Relaxed structures: Sr2Ag2AsPO8

In Sr2Ag2AsPO8, a fraction x of the Ag atoms was replaced by Au. Every composition used one cell of 14 atoms with 2 of these sites, and the atoms and the lattice relaxed.

Sr2Ag2AsPO8 (Amm2), relaxed in PBEsol+D3(BJ) (VASP):
{"group": "Amm2", "cell": {"a": 7.023, "b": 5.959, "c": 9.45}, "sites": [["Ag", "2a", 0, 0, 0.6857], ["Ag", "2b", 0.5, 0, 0.3119], ["As", "2b", 0.5, 0, 0.646], ["O", "4c", 0.1798, 0, 0.2593], ["O", "4c", 0.3025, 0, 0.75], ["O", "4d", 0, 0.2105, 0.4528], ["O", "4e", 0.5, 0.2286, 0.5352], ["P", "2a", 0, 0, 0.3544], ["Sr", "4c", 0.2427, 0, 0.0038]]}

Sr2Ag2AsPO8 (Amm2), relaxed in r2SCAN+D3(BJ) (our DFT code):
{"group": "Amm2", "cell": {"a": 7.149, "b": 5.955, "c": 9.497}, "sites": [["Ag", "2a", 0, 0, 0.6849], ["Ag", "2b", 0.5, 0, 0.3131], ["As", "2b", 0.5, 0, 0.6477], ["O", "4c", 0.1758, 0, 0.2588], ["O", "4c", 0.3079, 0, 0.7493], ["O", "4d", 0, 0.2104, 0.4499], ["O", "4e", 0.5, 0.2277, 0.5398], ["P", "2a", 0, 0, 0.3526], ["Sr", "4c", 0.2433, 0, 0.0031]]}

Sr2Ag2AsPO8 (Amm2), relaxed in mBEEF (VASP):
{"group": "Amm2", "cell": {"a": 7.276, "b": 6.035, "c": 9.63}, "sites": [["Ag", "2a", 0, 0, 0.6814], ["Ag", "2b", 0.5, 0, 0.3177], ["As", "2b", 0.5, 0, 0.6494], ["O", "4c", 0.1716, 0, 0.2584], ["O", "4c", 0.31, 0, 0.7498], ["O", "4d", 0, 0.2076, 0.4461], ["O", "4e", 0.5, 0.2272, 0.5432], ["P", "2a", 0, 0, 0.3507], ["Sr", "4c", 0.2432, 0, 0.0029]]}

Sr2Ag2AsPO8 (Amm2), relaxed in r2SCAN0+SOC (our DFT code):
{"group": "Amm2", "cell": {"a": 7.166, "b": 5.954, "c": 9.495}, "sites": [["Ag", "2a", 0, 0, 0.683], ["Ag", "2b", 0.5, 0, 0.3151], ["As", "2b", 0.5, 0, 0.6486], ["O", "4c", 0.1744, 0, 0.2586], ["O", "4c", 0.31, 0, 0.7492], ["O", "4d", 0, 0.2095, 0.4482], ["O", "4e", 0.5, 0.2267, 0.5424], ["P", "2a", 0, 0, 0.3516], ["Sr", "4c", 0.2436, 0, 0.0025]]}

Sr2Ag2AsPO8 (Amm2), relaxed in WC (SIESTA):
{"group": "Amm2", "cell": {"a": 7.224, "b": 5.898, "c": 9.467}, "sites": [["Ag", "2a", 0, 0, 0.6858], ["Ag", "2b", 0.5, 0, 0.3125], ["As", "2b", 0.5, 0, 0.6471], ["O", "4c", 0.1771, 0, 0.259], ["O", "4c", 0.304, 0, 0.7501], ["O", "4d", 0, 0.2147, 0.4535], ["O", "4e", 0.5, 0.2329, 0.5338], ["P", "2a", 0, 0, 0.3533], ["Sr", "4c", 0.2423, 0, 0.0044]]}

Sr2AgAuAsPO8 (Amm2), relaxed in PBEsol (our DFT code):
{"group": "Amm2", "cell": {"a": 6.829, "b": 6.112, "c": 9.699}, "sites": [["Ag", "2b", 0.5, 0, 0.3095], ["As", "2b", 0.5, 0, 0.6399], ["Au", "2a", 0, 0, 0.7066], ["O", "4c", 0.1834, 0, 0.2579], ["O", "4c", 0.3019, 0, 0.7479], ["O", "4d", 0, 0.2059, 0.4485], ["O", "4e", 0.5, 0.2247, 0.5364], ["P", "2a", 0, 0, 0.3539], ["Sr", "4c", 0.2395, 0, 0.0043]]}

Sr2AgAuAsPO8 (Amm2), relaxed in PBEsol+D3(BJ) (VASP):
{"group": "Amm2", "cell": {"a": 6.807, "b": 6.07, "c": 9.61}, "sites": [["Ag", "2b", 0.5, 0, 0.308], ["As", "2b", 0.5, 0, 0.6389], ["Au", "2a", 0, 0, 0.7064], ["O", "4c", 0.1839, 0, 0.2587], ["O", "4c", 0.3007, 0, 0.7484], ["O", "4d", 0, 0.2063, 0.4508], ["O", "4e", 0.5, 0.226, 0.533], ["P", "2a", 0, 0, 0.3551], ["Sr", "4c", 0.2389, 0, 0.0048]]}

Sr2AgAuAsPO8 (Amm2), relaxed in r2SCAN+D3(BJ) (our DFT code):
{"group": "Amm2", "cell": {"a": 6.879, "b": 6.084, "c": 9.689}, "sites": [["Ag", "2b", 0.5, 0, 0.3103], ["As", "2b", 0.5, 0, 0.6412], ["Au", "2a", 0, 0, 0.7047], ["O", "4c", 0.1812, 0, 0.2582], ["O", "4c", 0.3042, 0, 0.7474], ["O", "4d", 0, 0.2056, 0.4472], ["O", "4e", 0.5, 0.2244, 0.5386], ["P", "2a", 0, 0, 0.353], ["Sr", "4c", 0.2393, 0, 0.004]]}

Sr2AgAuAsPO8 (Amm2), relaxed in mBEEF (VASP):
{"group": "Amm2", "cell": {"a": 6.907, "b": 6.18, "c": 9.865}, "sites": [["Ag", "2b", 0.5, 0, 0.3124], ["As", "2b", 0.5, 0, 0.6418], ["Au", "2a", 0, 0, 0.7058], ["O", "4c", 0.1793, 0, 0.2585], ["O", "4c", 0.3029, 0, 0.7464], ["O", "4d", 0, 0.2025, 0.4432], ["O", "4e", 0.5, 0.2234, 0.5417], ["P", "2a", 0, 0, 0.3517], ["Sr", "4c", 0.2389, 0, 0.0044]]}

Sr2AgAuAsPO8 (Amm2), relaxed in HSE06 (our DFT code):
{"group": "Amm2", "cell": {"a": 6.919, "b": 6.123, "c": 9.762}, "sites": [["Ag", "2b", 0.5, 0, 0.3138], ["As", "2b", 0.5, 0, 0.6428], ["Au", "2a", 0, 0, 0.7034], ["O", "4c", 0.1801, 0, 0.2575], ["O", "4c", 0.3047, 0, 0.7469], ["O", "4d", 0, 0.205, 0.4446], ["O", "4e", 0.5, 0.2238, 0.5418], ["P", "2a", 0, 0, 0.3514], ["Sr", "4c", 0.2399, 0, 0.0035]]}

Sr2AgAuAsPO8 (Amm2), relaxed in r2SCAN0+SOC (our DFT code):
{"group": "Amm2", "cell": {"a": 6.869, "b": 6.087, "c": 9.694}, "sites": [["Ag", "2b", 0.5, 0, 0.3127], ["As", "2b", 0.5, 0, 0.6422], ["Au", "2a", 0, 0, 0.704], ["O", "4c", 0.1805, 0, 0.2581], ["O", "4c", 0.3046, 0, 0.7463], ["O", "4d", 0, 0.2047, 0.4454], ["O", "4e", 0.5, 0.2233, 0.5413], ["P", "2a", 0, 0, 0.352], ["Sr", "4c", 0.2395, 0, 0.0035]]}

Sr2AgAuAsPO8 (Amm2), relaxed in WC (SIESTA):
{"group": "Amm2", "cell": {"a": 6.995, "b": 6.007, "c": 9.618}, "sites": [["Ag", "2b", 0.5, 0, 0.3112], ["As", "2b", 0.5, 0, 0.6415], ["Au", "2a", 0, 0, 0.7001], ["O", "4c", 0.1818, 0, 0.258], ["O", "4c", 0.3018, 0, 0.7501], ["O", "4d", 0, 0.2101, 0.4513], ["O", "4e", 0.5, 0.2294, 0.5322], ["P", "2a", 0, 0, 0.3534], ["Sr", "4c", 0.2389, 0, 0.0052]]}

Sr2Au2AsPO8 (Amm2), relaxed in PBEsol (our DFT code):
{"group": "Amm2", "cell": {"a": 6.664, "b": 6.193, "c": 9.874}, "sites": [["As", "2b", 0.5, 0, 0.6382], ["Au", "2a", 0, 0, 0.7114], ["Au", "2b", 0.5, 0, 0.2917], ["O", "4c", 0.1863, 0, 0.2606], ["O", "4c", 0.3016, 0, 0.7489], ["O", "4d", 0, 0.2039, 0.4496], ["O", "4e", 0.5, 0.2216, 0.5377], ["P", "2a", 0, 0, 0.3594], ["Sr", "4c", 0.2436, 0, 0.0029]]}

Sr2Au2AsPO8 (Amm2), relaxed in PBEsol+D3(BJ) (VASP):
{"group": "Amm2", "cell": {"a": 6.651, "b": 6.153, "c": 9.759}, "sites": [["As", "2b", 0.5, 0, 0.6371], ["Au", "2a", 0, 0, 0.711], ["Au", "2b", 0.5, 0, 0.2917], ["O", "4c", 0.1863, 0, 0.2609], ["O", "4c", 0.3008, 0, 0.7496], ["O", "4d", 0, 0.2043, 0.4519], ["O", "4e", 0.5, 0.2225, 0.5336], ["P", "2a", 0, 0, 0.3604], ["Sr", "4c", 0.2427, 0, 0.0039]]}

Sr2Au2AsPO8 (Amm2), relaxed in r2SCAN+D3(BJ) (our DFT code):
{"group": "Amm2", "cell": {"a": 6.692, "b": 6.178, "c": 9.869}, "sites": [["As", "2b", 0.5, 0, 0.6391], ["Au", "2a", 0, 0, 0.7098], ["Au", "2b", 0.5, 0, 0.2929], ["O", "4c", 0.1847, 0, 0.2611], ["O", "4c", 0.3033, 0, 0.748], ["O", "4d", 0, 0.2032, 0.4484], ["O", "4e", 0.5, 0.2208, 0.5395], ["P", "2a", 0, 0, 0.3586], ["Sr", "4c", 0.2434, 0, 0.0028]]}

Sr2Au2AsPO8 (Amm2), relaxed in mBEEF (VASP):
{"group": "Amm2", "cell": {"a": 6.678, "b": 6.272, "c": 10.089}, "sites": [["As", "2b", 0.5, 0, 0.6392], ["Au", "2a", 0, 0, 0.7112], ["Au", "2b", 0.5, 0, 0.2924], ["O", "4c", 0.1847, 0, 0.263], ["O", "4c", 0.3018, 0, 0.7467], ["O", "4d", 0, 0.2001, 0.4449], ["O", "4e", 0.5, 0.2201, 0.5427], ["P", "2a", 0, 0, 0.3583], ["Sr", "4c", 0.2437, 0, 0.002]]}

Sr2Au2AsPO8 (Amm2), relaxed in HSE06 (our DFT code):
{"group": "Amm2", "cell": {"a": 6.716, "b": 6.209, "c": 9.969}, "sites": [["As", "2b", 0.5, 0, 0.6405], ["Au", "2a", 0, 0, 0.7092], ["Au", "2b", 0.5, 0, 0.2941], ["O", "4c", 0.1846, 0, 0.2617], ["O", "4c", 0.3033, 0, 0.747], ["O", "4d", 0, 0.2027, 0.446], ["O", "4e", 0.5, 0.2209, 0.5432], ["P", "2a", 0, 0, 0.3573], ["Sr", "4c", 0.2441, 0, 0.0016]]}

Sr2Au2AsPO8 (Amm2), relaxed in WC (SIESTA):
{"group": "Amm2", "cell": {"a": 6.823, "b": 6.097, "c": 9.749}, "sites": [["As", "2b", 0.5, 0, 0.6397], ["Au", "2a", 0, 0, 0.7048], ["Au", "2b", 0.5, 0, 0.2972], ["O", "4c", 0.1841, 0, 0.2592], ["O", "4c", 0.3007, 0, 0.7512], ["O", "4d", 0, 0.2075, 0.4525], ["O", "4e", 0.5, 0.2253, 0.5324], ["P", "2a", 0, 0, 0.3584], ["Sr", "4c", 0.2422, 0, 0.0047]]}
